Relaxed structures from a DFT study of S substituting for Si at the (101) twin boundary in C54 TiSi2

They can include metastable forms and reference structures, such as a clean host or a free molecule. Learned potentials proposed many of the starting structures, and made any amorphous part.

A periodic cell (SSi111Ti56), relaxed in r2SCAN with the first 20 atoms held:
168
Lattice="8.228 4.885 0 -8.228 4.885 0 0 0 28.9399" pbc="T T T"
Si 2.457 2.661 0
Ti -3.067 2.868 0
Si -0.41 2.869 0
Si -6.571 5.103 0
Si 1.657 5.103 0
Si -3.704 5.312 0
Ti -1.047 5.31 0
Si 4.524 5.312 0
Ti 7.181 5.31 0
Si 2.457 7.546 0
Ti -3.067 7.753 0
Si -0.41 7.754 0
Ti 1.037 1.695 1.979
Ti -5.151 4.137 1.979
Ti 3.077 4.137 1.979
Ti 1.037 6.58 1.979
Ti 1.037 1.695 26.961
Ti -5.151 4.137 26.961
Ti 3.077 4.137 26.961
Ti 1.037 6.58 26.961
Si 0.29 4.135 2.037
Si -4.404 6.577 2.037
Si 3.824 6.577 2.037
Si 0.29 9.02 2.037
Si -1.76 1.705 2.066
Si -2.354 4.148 2.066
Si 5.874 4.148 2.066
Si -1.76 6.591 2.066
Si -0.306 0.541 4.125
Si -3.808 2.983 4.125
Ti -1.029 2.981 4.127
Si 1.761 2.953 4.092
Si 4.42 2.983 4.125
Si -5.875 5.396 4.092
Ti -3.085 5.423 4.127
Si -0.305 5.425 4.125
Si 2.353 5.396 4.092
Ti 5.143 5.423 4.127
Si 1.762 7.838 4.092
Ti -1.028 7.866 4.127
Si -2.361 1.821 6.199
Si 0.312 1.803 6.191
Si -4.426 4.245 6.189
Ti 1.027 4.244 6.169
Si 3.802 4.245 6.191
Si -1.753 4.263 6.198
Si 6.476 4.264 6.199
Ti -5.141 6.685 6.168
Si -2.359 6.706 6.197
Si 0.312 6.688 6.191
Ti 3.087 6.687 6.169
Ti 1.028 9.129 6.17
Si 2.357 3.07 8.248
Ti -1.027 0.645 8.285
Ti -3.086 3.089 8.283
Si -0.309 3.087 8.259
Ti 5.144 3.088 8.279
Si -6.475 5.512 8.256
Si -3.798 5.528 8.252
Ti -1.025 5.533 8.281
Si 1.753 5.514 8.252
Si 4.426 5.529 8.259
Si -0.308 7.972 8.26
Si 2.364 7.956 8.255
Ti 1.028 1.909 10.335
Ti -5.147 4.352 10.33
Si 0.307 4.353 10.326
Ti 3.078 4.353 10.321
Si -4.434 6.79 10.297
Ti 1.037 6.797 10.33
Si 3.812 6.791 10.327
Si 0.31 9.229 10.327
Si -1.759 1.939 10.358
Si -2.35 4.388 10.352
Si 5.873 4.382 10.355
Si -1.745 6.83 10.363
Si 4.345 3.237 12.326
Si -0.276 0.741 12.403
Si -3.825 3.196 12.405
Si 1.752 3.19 12.402
Si -5.862 5.633 12.408
Si -0.249 5.636 12.402
Si 2.366 5.63 12.4
Si 1.756 8.075 12.397
Ti -1.035 3.198 12.458
Ti 5.17 5.635 12.474
Ti -3.06 5.656 12.455
Ti -1.08 8.062 12.521
Si 0.416 2.017 14.47
Ti 3.158 2.023 14.469
Si -2.478 2.237 14.47
Si -4.497 4.447 14.47
Ti -7.191 4.457 14.47
Ti 1.037 4.465 14.469
Si 3.733 4.467 14.47
Si -1.684 4.589 14.47
Si 6.626 4.795 14.47
S -2.507 6.921 14.469
Si 0.453 6.906 14.47
Ti 3.084 6.909 14.469
Ti -1.079 8.062 16.418
Si -0.276 0.74 16.536
Si -3.825 3.196 16.534
Ti -1.035 3.198 16.482
Si 1.751 3.19 16.538
Si -5.861 5.634 16.531
Si -0.249 5.635 16.537
Si 2.368 5.63 16.539
Ti 5.17 5.635 16.465
Ti -3.061 5.656 16.484
Si 1.755 8.075 16.543
Si 4.346 3.236 16.613
Si -1.759 1.938 18.581
Ti 1.028 1.909 18.604
Ti -5.147 4.352 18.61
Si -2.35 4.387 18.587
Si 0.308 4.353 18.614
Ti 3.078 4.353 18.618
Si 5.873 4.381 18.583
Si -4.434 6.79 18.642
Si -1.745 6.829 18.576
Ti 1.037 6.797 18.609
Si 3.811 6.791 18.612
Si 0.31 9.23 18.613
Ti -1.027 0.644 20.655
Ti -3.085 3.088 20.657
Si -0.31 3.086 20.681
Si 2.358 3.071 20.691
Ti 5.145 3.088 20.661
Si -6.475 5.512 20.683
Si -3.798 5.528 20.688
Ti -1.026 5.533 20.658
Si 1.753 5.514 20.688
Si 4.426 5.529 20.681
Si -0.308 7.971 20.68
Si 2.365 7.956 20.685
Si -2.361 1.821 22.741
Si 0.312 1.803 22.748
Si 3.802 4.246 22.749
Si -1.752 4.263 22.741
Si 6.476 4.264 22.741
Si -2.36 6.706 22.743
Si 0.313 6.688 22.749
Si -4.426 4.245 22.75
Ti 1.027 4.245 22.771
Ti -5.141 6.686 22.771
Ti 3.087 6.687 22.771
Ti 1.028 9.129 22.77
Si -0.306 0.54 24.815
Si -3.807 2.982 24.815
Ti -1.029 2.98 24.813
Si 1.761 2.954 24.848
Si 4.42 2.982 24.814
Si -5.875 5.396 24.848
Ti -3.085 5.423 24.813
Si -0.306 5.425 24.814
Si 2.353 5.396 24.848
Ti 5.143 5.423 24.813
Si 1.761 7.839 24.848
Ti -1.028 7.866 24.813
Si -1.759 1.705 26.874
Si -2.355 4.148 26.873
Si 0.291 4.135 26.903
Si 5.873 4.148 26.873
Si -4.405 6.577 26.903
Si -1.758 6.59 26.874
Si 3.823 6.577 26.904
Si 0.291 9.02 26.903

A periodic cell (SSi111Ti56), relaxed in r2SCAN with the first 20 atoms held:
168
Lattice="8.228 4.885 0 -8.228 4.885 0 0 0 28.9399" pbc="T T T"
Si 2.457 2.661 0
Ti -3.067 2.868 0
Si -0.41 2.869 0
Si -6.571 5.103 0
Si 1.657 5.103 0
Si -3.704 5.312 0
Ti -1.047 5.31 0
Si 4.524 5.312 0
Ti 7.181 5.31 0
Si 2.457 7.546 0
Ti -3.067 7.753 0
Si -0.41 7.754 0
Ti 1.037 1.695 1.979
Ti -5.151 4.137 1.979
Ti 3.077 4.137 1.979
Ti 1.037 6.58 1.979
Ti 1.037 1.695 26.961
Ti -5.151 4.137 26.961
Ti 3.077 4.137 26.961
Ti 1.037 6.58 26.961
Si 0.29 4.135 2.037
Si -4.404 6.577 2.037
Si 3.824 6.577 2.037
Si 0.29 9.02 2.037
Si -1.76 1.705 2.066
Si -2.354 4.148 2.066
Si 5.874 4.148 2.066
Si -1.76 6.59 2.066
Si -0.306 0.54 4.125
Si -3.809 2.983 4.125
Ti -1.029 2.981 4.128
Si 1.761 2.954 4.092
Si 4.42 2.983 4.125
Si -5.875 5.396 4.093
Ti -3.085 5.424 4.128
Si -0.307 5.425 4.125
Si 2.353 5.396 4.093
Ti 5.143 5.424 4.127
Si 1.761 7.839 4.092
Ti -1.029 7.866 4.126
Si -2.36 1.821 6.199
Si 0.311 1.802 6.189
Si -4.425 4.246 6.192
Ti 1.028 4.243 6.17
Si 3.803 4.246 6.193
Si -1.753 4.264 6.2
Si 6.471 4.263 6.198
Ti -5.14 6.688 6.171
Si -2.361 6.705 6.2
Si 0.314 6.685 6.187
Ti 3.087 6.687 6.17
Ti 1.026 9.127 6.171
Si -0.319 7.966 8.249
Ti -1.028 0.646 8.278
Ti -3.086 3.091 8.284
Si -0.308 3.087 8.255
Si 2.359 3.075 8.256
Ti 5.142 3.09 8.284
Si -6.471 5.513 8.251
Si -3.805 5.531 8.261
Ti -1.029 5.532 8.285
Si 1.752 5.516 8.254
Si 4.422 5.532 8.262
Si 2.364 7.953 8.254
Ti 1.022 1.907 10.325
Si -1.775 1.953 10.346
Si 0.303 4.349 10.323
Ti -5.144 4.354 10.331
Ti 3.093 4.363 10.327
Si -4.417 6.795 10.33
Ti 1.03 6.789 10.338
Si 3.809 6.799 10.333
Si 0.333 9.217 10.283
Si -2.357 4.388 10.357
Si 5.875 4.384 10.361
Si -1.751 6.827 10.366
Si -0.314 0.699 12.271
Si 1.824 3.24 12.32
Si -3.831 3.202 12.426
Si 4.411 3.196 12.428
Si -5.875 5.636 12.373
Si -0.297 5.621 12.434
Si 2.363 5.659 12.391
Si 1.749 8.084 12.41
Ti -1.018 3.162 12.484
Ti -3.073 5.636 12.469
Ti 5.157 5.641 12.463
Ti -1.041 8.071 12.497
Ti 2.977 2.039 14.47
S 0.336 2.061 14.47
Si -2.514 2.213 14.47
Ti 1.028 4.398 14.47
Ti -7.216 4.544 14.469
Si -4.521 4.49 14.47
Si 3.707 4.47 14.47
Si -1.711 4.63 14.47
Si 6.486 4.642 14.47
Si 0.416 6.9 14.47
Ti 3.064 6.921 14.47
Si -2.486 7.093 14.47
Ti -1.041 8.072 16.443
Si -3.83 3.202 16.513
Ti -1.017 3.162 16.456
Si 4.411 3.196 16.512
Ti -3.074 5.636 16.471
Si -0.298 5.62 16.506
Ti 5.157 5.641 16.477
Si 2.364 5.66 16.549
Si 1.748 8.085 16.53
Si 1.823 3.241 16.62
Si -5.873 5.636 16.567
Si -0.315 0.7 16.669
Ti 1.022 1.908 18.614
Si -1.775 1.953 18.593
Ti -5.144 4.354 18.609
Si -2.357 4.388 18.582
Si 0.303 4.35 18.617
Ti 3.093 4.364 18.613
Si 5.875 4.384 18.578
Si -4.417 6.795 18.61
Si -1.751 6.827 18.573
Ti 1.03 6.79 18.602
Si 3.809 6.8 18.607
Si 0.334 9.218 18.657
Ti -1.029 0.646 20.662
Ti -3.086 3.091 20.656
Si -0.308 3.087 20.684
Si 2.36 3.075 20.684
Ti 5.142 3.089 20.655
Si -6.471 5.514 20.689
Si -3.804 5.531 20.679
Ti -1.029 5.532 20.655
Si 1.751 5.517 20.686
Si 4.422 5.531 20.678
Si -0.32 7.966 20.691
Si 2.365 7.954 20.686
Si -2.361 1.821 22.741
Si -4.425 4.246 22.748
Si 3.803 4.247 22.747
Si -1.752 4.264 22.74
Si 6.472 4.263 22.741
Si -2.362 6.705 22.739
Si 0.312 1.803 22.751
Ti 1.028 4.244 22.77
Ti -5.141 6.688 22.769
Si 0.314 6.686 22.753
Ti 3.086 6.687 22.77
Ti 1.027 9.128 22.769
Si -0.306 0.54 24.815
Si -3.808 2.983 24.815
Ti -1.029 2.981 24.812
Si 1.761 2.954 24.848
Si 4.42 2.983 24.815
Si -5.875 5.397 24.847
Ti -3.085 5.423 24.812
Si -0.307 5.425 24.815
Si 2.353 5.397 24.848
Ti 5.143 5.423 24.813
Si 1.761 7.84 24.848
Ti -1.029 7.865 24.813
Si -1.759 1.705 26.873
Si -2.355 4.148 26.873
Si 0.291 4.135 26.904
Si 5.873 4.147 26.874
Si -4.404 6.578 26.903
Si -1.759 6.59 26.874
Si 3.824 6.578 26.903
Si 0.29 9.02 26.904

A periodic cell (SSi111Ti56), relaxed in r2SCAN with the first 20 atoms held:
168
Lattice="8.228 4.885 0 -8.228 4.885 0 0 0 28.9399" pbc="T T T"
Si 2.457 2.661 0
Ti -3.067 2.868 0
Si -0.41 2.869 0
Si -6.571 5.103 0
Si 1.657 5.103 0
Si -3.704 5.312 0
Ti -1.047 5.31 0
Si 4.524 5.312 0
Ti 7.181 5.31 0
Si 2.457 7.546 0
Ti -3.067 7.753 0
Si -0.41 7.754 0
Ti 1.037 1.695 1.979
Ti -5.151 4.137 1.979
Ti 3.077 4.137 1.979
Ti 1.037 6.58 1.979
Ti 1.037 1.695 26.961
Ti -5.151 4.137 26.961
Ti 3.077 4.137 26.961
Ti 1.037 6.58 26.961
Si 0.289 4.135 2.038
Si -4.403 6.577 2.039
Si 3.825 6.577 2.038
Si 0.288 9.02 2.039
Si -1.76 1.705 2.068
Si -2.354 4.148 2.068
Si 5.874 4.148 2.068
Si -1.76 6.59 2.067
Si -0.306 0.541 4.129
Si -3.81 2.982 4.129
Ti -1.031 2.982 4.132
Si 1.759 2.956 4.096
Si 4.418 2.984 4.129
Si -5.875 5.399 4.095
Ti -3.084 5.423 4.131
Si -0.305 5.426 4.128
Si 2.353 5.399 4.096
Ti 5.143 5.424 4.131
Si 1.759 7.842 4.097
Ti -1.031 7.867 4.13
Si -2.365 1.823 6.206
Si 0.308 1.803 6.197
Si -4.428 4.248 6.193
Ti 1.025 4.246 6.177
Si 3.803 4.249 6.193
Si -1.754 4.263 6.206
Si 6.474 4.266 6.204
Ti -5.146 6.688 6.179
Si -2.36 6.706 6.203
Si 0.309 6.691 6.192
Ti 3.083 6.693 6.182
Ti 1.029 9.134 6.182
Si -3.8 5.527 8.248
Ti -1.034 0.651 8.29
Ti -3.085 3.093 8.296
Si -0.316 3.086 8.263
Si 2.352 3.081 8.257
Ti 5.144 3.094 8.283
Si -6.48 5.525 8.276
Ti -1.026 5.531 8.293
Si 1.751 5.522 8.258
Si 4.417 5.535 8.266
Si -0.308 7.974 8.257
Si 2.361 7.974 8.279
Si 0.289 4.345 10.325
Ti 3.073 4.358 10.335
Si -4.359 6.835 10.267
Ti 1.021 6.795 10.33
Si 3.807 6.809 10.332
Si 0.249 9.226 10.326
Si -1.77 1.949 10.363
Ti 1.054 1.892 10.383
Ti -5.17 4.401 10.397
Si -2.362 4.388 10.374
Si 5.869 4.39 10.367
Si -1.753 6.829 10.368
Si -0.369 0.758 12.435
Si -3.824 3.18 12.436
Si 4.403 3.216 12.415
Si 1.73 3.295 12.38
S -5.924 5.63 12.396
Si -0.298 5.642 12.434
Si 2.387 5.631 12.401
Si 1.741 7.969 12.415
Ti -1.034 3.195 12.474
Ti -3.14 5.642 12.464
Ti 5.135 5.639 12.484
Ti -1.03 8.084 12.481
Ti 3.047 1.973 14.392
Ti -7.144 4.491 14.421
Si 0.36 2.033 14.487
Si -2.461 2.23 14.466
Si -4.433 4.422 14.545
Si 3.705 4.444 14.473
Ti 1.039 4.469 14.473
Si -1.674 4.665 14.462
Si 6.55 4.654 14.471
Si 0.393 6.913 14.487
Ti 3.067 6.905 14.469
Si -2.461 7.085 14.454
Ti 5.149 5.629 16.447
Ti -1.043 8.075 16.447
Si -0.287 0.744 16.506
Si -3.812 3.182 16.547
Ti -1.032 3.19 16.456
Si 1.764 3.184 16.53
Si 4.414 3.183 16.497
Si -5.862 5.639 16.522
Ti -3.058 5.631 16.473
Si -0.285 5.635 16.516
Si 2.355 5.631 16.537
Si 1.758 8.082 16.528
Si -1.757 1.929 18.565
Ti 1.037 1.906 18.593
Si 0.311 4.346 18.603
Ti 3.085 4.345 18.595
Ti -5.146 4.351 18.596
Si -2.346 4.373 18.576
Si 5.873 4.372 18.562
Si -4.415 6.785 18.599
Si -1.755 6.816 18.57
Ti 1.034 6.793 18.597
Si 3.803 6.785 18.613
Si 0.306 9.232 18.597
Ti -1.027 0.641 20.644
Ti -3.084 3.082 20.649
Ti 5.145 3.085 20.645
Ti -1.023 5.527 20.649
Si -0.308 3.081 20.669
Si 2.365 3.068 20.675
Si -6.475 5.512 20.674
Si -3.801 5.524 20.669
Si 1.754 5.51 20.675
Si 4.429 5.523 20.669
Si -0.308 7.968 20.669
Si 2.363 7.954 20.675
Si -2.36 1.816 22.733
Si 0.313 1.801 22.74
Si -4.423 4.243 22.74
Si 3.804 4.242 22.741
Si -1.751 4.259 22.733
Si 6.478 4.259 22.732
Si -2.36 6.701 22.732
Si 0.312 6.686 22.741
Ti 1.03 4.241 22.762
Ti -5.141 6.684 22.762
Ti 3.088 6.684 22.762
Ti 1.03 9.127 22.762
Si -0.305 0.538 24.809
Si -3.807 2.981 24.81
Ti -1.029 2.978 24.808
Si 1.761 2.953 24.844
Si 4.421 2.981 24.81
Si -5.873 5.395 24.844
Ti -3.084 5.421 24.808
Si -0.305 5.423 24.81
Si 2.355 5.395 24.844
Ti 5.145 5.421 24.808
Si 1.761 7.838 24.844
Ti -1.029 7.863 24.808
Si -1.757 1.704 26.871
Si -2.356 4.147 26.872
Si 0.29 4.135 26.901
Si 5.872 4.147 26.871
Si -4.404 6.577 26.901
Si -1.758 6.589 26.872
Si 3.824 6.577 26.901
Si 0.29 9.02 26.901

A periodic cell (SSi111Ti56), relaxed in r2SCAN with the first 20 atoms held:
168
Lattice="8.228 4.885 0 -8.228 4.885 0 0 0 28.9399" pbc="T T T"
Si 2.457 2.661 0
Ti -3.067 2.868 0
Si -0.41 2.869 0
Si -6.571 5.103 0
Si 1.657 5.103 0
Si -3.704 5.312 0
Ti -1.047 5.31 0
Si 4.524 5.312 0
Ti 7.181 5.31 0
Si 2.457 7.546 0
Ti -3.067 7.753 0
Si -0.41 7.754 0
Ti 1.037 1.695 1.979
Ti -5.151 4.137 1.979
Ti 3.077 4.137 1.979
Ti 1.037 6.58 1.979
Ti 1.037 1.695 26.961
Ti -5.151 4.137 26.961
Ti 3.077 4.137 26.961
Ti 1.037 6.58 26.961
Si 0.291 4.134 2.036
Si -4.403 6.577 2.037
Si 3.825 6.577 2.037
Si 0.292 9.019 2.035
Si -1.76 1.704 2.065
Si -2.353 4.147 2.066
Si 5.875 4.147 2.066
Si -1.759 6.589 2.066
Si -0.305 0.536 4.12
Si -3.805 2.981 4.126
Ti -1.025 2.977 4.125
Si 1.766 2.954 4.092
Si 4.423 2.982 4.125
Si -5.872 5.395 4.093
Ti -3.082 5.423 4.127
Si -0.301 5.422 4.124
Si 2.357 5.396 4.094
Ti 5.147 5.422 4.127
Si 1.766 7.838 4.091
Ti -1.025 7.864 4.126
Si -2.355 1.816 6.197
Si 0.325 1.797 6.178
Si -4.42 4.245 6.191
Ti 1.034 4.244 6.17
Si 3.812 4.245 6.19
Si -1.75 4.259 6.192
Si 6.481 4.263 6.199
Ti -5.135 6.686 6.169
Si -2.354 6.704 6.198
Si 0.317 6.686 6.187
Ti 3.093 6.686 6.174
Ti 1.034 9.126 6.171
Si -0.318 3.063 8.218
Ti -1.015 0.636 8.288
Ti -3.076 3.085 8.282
Si 2.37 3.074 8.257
Ti 5.145 3.092 8.281
Si -6.469 5.514 8.254
Si -3.796 5.529 8.258
Ti -1.009 5.52 8.269
Si 1.777 5.532 8.251
Si 4.432 5.529 8.265
Si -0.296 7.965 8.254
Si 2.378 7.963 8.256
Si 0.338 4.313 10.223
Ti 1.045 1.899 10.332
Ti -5.129 4.353 10.33
Si -2.343 4.378 10.331
Ti 3.093 4.353 10.334
Si -4.414 6.79 10.332
Si 3.832 6.796 10.334
Si -1.801 6.855 10.283
Si 0.324 9.22 10.331
Si -1.738 1.943 10.373
Si 5.882 4.397 10.357
Ti 1.018 6.767 10.373
Si -0.288 0.749 12.424
Si -3.798 3.207 12.429
Si 1.835 3.165 12.393
Si 4.43 3.184 12.438
Si -5.862 5.627 12.399
S -0.179 5.64 12.366
Si 2.465 5.633 12.399
Si 1.831 8.089 12.405
Ti -1 3.271 12.48
Ti -2.983 5.638 12.45
Ti 5.18 5.636 12.482
Ti -0.997 7.992 12.452
Ti 1.022 4.501 14.407
Si 0.4 2.041 14.464
Ti 3.077 2.025 14.474
Si -2.417 2.207 14.469
Ti -7.173 4.479 14.464
Si -4.486 4.48 14.481
Si 3.72 4.465 14.479
Si 6.577 4.615 14.452
Ti 3.078 6.916 14.47
Si -2.447 7.063 14.5
Si -1.749 4.642 14.554
Si 0.429 6.951 14.585
Si -0.297 0.752 16.504
Si -3.832 3.194 16.531
Ti -1.05 3.185 16.487
Si 1.737 3.202 16.527
Si 4.384 3.2 16.529
Si -5.885 5.644 16.547
Ti -3.109 5.643 16.521
Si -0.339 5.634 16.532
Si 2.346 5.633 16.535
Ti 5.147 5.638 16.457
Ti -1.059 8.088 16.49
Si 1.757 8.089 16.549
Si -1.771 1.932 18.586
Ti 1.015 1.918 18.603
Ti -5.153 4.358 18.611
Si -2.363 4.373 18.595
Si 0.298 4.354 18.611
Ti 3.066 4.361 18.605
Si 5.859 4.382 18.582
Si -4.439 6.802 18.619
Si -1.777 6.823 18.592
Ti 1.019 6.798 18.607
Si 3.794 6.795 18.612
Si 0.292 9.241 18.607
Ti -1.037 0.648 20.66
Ti -3.098 3.088 20.663
Si -0.321 3.088 20.678
Si 2.35 3.076 20.685
Ti 5.13 3.091 20.662
Si -6.486 5.519 20.681
Si -3.814 5.531 20.681
Ti -1.034 5.533 20.661
Si 1.742 5.519 20.684
Si 4.415 5.531 20.678
Si -0.319 7.975 20.676
Si 2.351 7.96 20.685
Si -2.368 1.821 22.742
Si 0.305 1.806 22.748
Si -4.433 4.249 22.75
Si 3.795 4.249 22.749
Si -1.76 4.263 22.742
Si 6.468 4.263 22.742
Si -2.368 6.706 22.742
Si 0.304 6.691 22.747
Ti 1.02 4.247 22.77
Ti -5.148 6.689 22.769
Ti 3.08 6.689 22.769
Ti 1.02 9.132 22.769
Si -0.31 0.542 24.815
Si -3.812 2.983 24.815
Ti -1.033 2.982 24.813
Si 1.757 2.956 24.848
Si 4.416 2.983 24.814
Si -5.879 5.399 24.849
Ti -3.089 5.424 24.814
Si -0.309 5.427 24.815
Si 2.349 5.399 24.849
Ti 5.139 5.423 24.814
Si 1.757 7.841 24.847
Ti -1.033 7.867 24.813
Si -1.76 1.705 26.874
Si -2.356 4.148 26.874
Si 0.29 4.136 26.903
Si 5.872 4.148 26.874
Si -4.405 6.578 26.904
Si -1.76 6.591 26.874
Si 3.823 6.578 26.904
Si 0.289 9.02 26.903

A slab (SSi111Ti56), relaxed in r2SCAN with the first 20 atoms held:
168
Lattice="8.228 4.885 0 -8.228 4.885 0 0 0 39.89" pbc="T T F"
Ti 1.039 1.684 16.907
Ti -5.15 4.126 16.907
Ti 3.078 4.126 16.907
Ti 1.039 6.569 16.907
Si 2.454 2.659 18.899
Ti -3.07 2.854 18.903
Si -0.406 2.855 18.904
Si -6.565 5.101 18.899
Si 1.663 5.101 18.899
Si -3.705 5.297 18.904
Ti -1.041 5.296 18.903
Si 4.523 5.297 18.904
Ti 7.187 5.296 18.903
Si 2.454 7.544 18.899
Ti -3.07 7.739 18.903
Si -0.406 7.74 18.904
Ti 1.041 1.681 20.889
Ti -5.151 4.123 20.889
Ti 3.077 4.123 20.889
Ti 1.041 6.566 20.889
Si 1.535 3.139 6.354
Si -3.587 3.261 6.38
Si -5.61 5.852 6.443
Si 1.377 8.614 6.447
Si -0.475 0.764 6.52
Ti -1.056 3.182 6.485
Si 4.45 3.211 6.492
Ti 5.183 5.648 6.527
Ti -3.049 5.659 6.498
Ti -1.137 8.082 6.506
Si -0.471 5.65 6.57
Si 2.788 6.592 6.588
Ti 3.065 4.389 8.393
Ti 1.035 1.869 8.507
Ti -5.154 4.319 8.468
Si -2.343 4.337 8.542
Si 0.346 4.342 8.482
Si -4.417 6.806 8.55
Ti 1.013 6.822 8.471
Si -1.75 1.907 8.562
Si 5.852 4.337 8.569
Si -1.794 6.781 8.57
Si 0.235 9.231 8.594
Si 3.916 6.777 8.693
Ti -1.032 0.628 10.637
Ti -3.078 3.066 10.629
Si -0.279 3.076 10.615
Si 2.376 3.11 10.574
Ti 5.145 3.06 10.64
Si -6.47 5.531 10.616
Si -3.818 5.504 10.629
Ti -1.031 5.507 10.622
Si 1.739 5.545 10.587
Si 2.354 7.979 10.613
Si 4.414 5.486 10.683
Si -0.309 7.946 10.651
Si -2.358 1.799 12.707
Si 0.309 1.799 12.692
Si -4.423 4.237 12.703
Si -1.74 4.242 12.701
Ti 1.035 4.24 12.694
Si 3.793 4.232 12.72
Si 6.478 4.237 12.706
Ti -5.142 6.684 12.692
Si -2.364 6.677 12.705
Si 0.315 6.677 12.7
Ti 3.081 6.678 12.7
Ti 1.028 9.123 12.704
Si -0.3 0.524 14.766
Si 1.759 2.946 14.787
Si -3.807 2.964 14.767
Ti -1.028 2.963 14.773
Si 4.422 2.961 14.772
Si -5.87 5.39 14.787
Ti -3.081 5.402 14.774
Si -0.303 5.407 14.766
Si 2.354 5.39 14.793
Ti 5.146 5.404 14.774
Ti -1.028 7.848 14.773
Si 1.76 7.831 14.791
Si -1.756 1.691 16.836
Si -2.354 4.133 16.836
Si 5.874 4.133 16.836
Si -1.757 6.575 16.836
Si 0.292 4.123 16.863
Si -4.404 6.565 16.864
Si 3.824 6.565 16.862
Si 0.292 9.009 16.862
Si 0.291 4.122 20.943
Si -4.402 6.563 20.943
Si 3.826 6.564 20.944
Si 0.292 9.006 20.942
Si -1.756 1.691 20.972
Si -2.356 4.133 20.973
Si 5.874 4.133 20.972
Si -1.756 6.575 20.972
Si -0.305 0.524 23.037
Si 1.761 2.939 23.003
Si -3.807 2.967 23.038
Ti -1.03 2.967 23.038
Si 4.423 2.966 23.036
Si -5.871 5.382 23.004
Ti -3.08 5.408 23.039
Si -0.304 5.411 23.037
Si 2.355 5.382 23.003
Ti 5.147 5.407 23.037
Si 1.761 7.824 23.004
Ti -1.03 7.85 23.038
Si -2.362 1.807 25.109
Si 0.313 1.789 25.105
Si -4.421 4.232 25.109
Ti 1.032 4.229 25.084
Si 3.802 4.228 25.103
Si 6.479 4.249 25.114
Si -1.748 4.25 25.116
Ti -5.141 6.672 25.085
Si -2.364 6.693 25.117
Si 0.31 6.674 25.107
Ti 3.086 6.673 25.086
Ti 1.031 9.115 25.084
Ti -1.035 0.63 27.201
Ti -3.082 3.07 27.197
Si -0.306 3.074 27.169
Si 2.372 3.061 27.174
Ti 5.149 3.076 27.211
Si -6.478 5.504 27.17
Si -3.809 5.518 27.187
Ti -1.027 5.523 27.207
Si 1.75 5.505 27.169
Si 4.439 5.508 27.163
Si 2.359 7.944 27.166
Si -0.313 7.957 27.179
Ti 1.029 1.894 29.242
Si 0.293 4.333 29.243
Si 3.802 6.76 29.2
Si -1.736 1.931 29.282
Ti -5.165 4.335 29.254
Ti 3.076 4.332 29.259
Si -2.345 4.375 29.269
Si 5.842 4.39 29.317
Si -4.409 6.778 29.272
Si -1.742 6.828 29.304
Ti 1.044 6.786 29.253
Si 0.296 9.214 29.258
Si -3.91 3.165 31.194
Si -0.283 0.702 31.266
Si 1.765 3.189 31.311
Si -5.926 5.65 31.306
Si -0.218 5.632 31.337
Si 2.399 5.606 31.332
Ti -1.02 3.197 31.368
Si 4.48 3.191 31.367
Ti -3.037 5.588 31.414
Si 1.726 8.072 31.387
Ti 5.214 5.686 31.499
Ti -1.046 8.023 31.468
Si -2.73 2.885 33.272
Si 3.713 4.443 33.339
Si -4.636 4.483 33.314
Ti 3.021 2.019 33.383
Ti 1.11 4.333 33.432
Ti -7.265 4.683 33.422
Si -1.374 4.895 33.421
Ti 3.099 6.887 33.382
Si 0.554 6.917 33.472
Si -2.681 6.938 33.605
Si -1.143 8.54 34.116
S 0.944 2.079 34.441
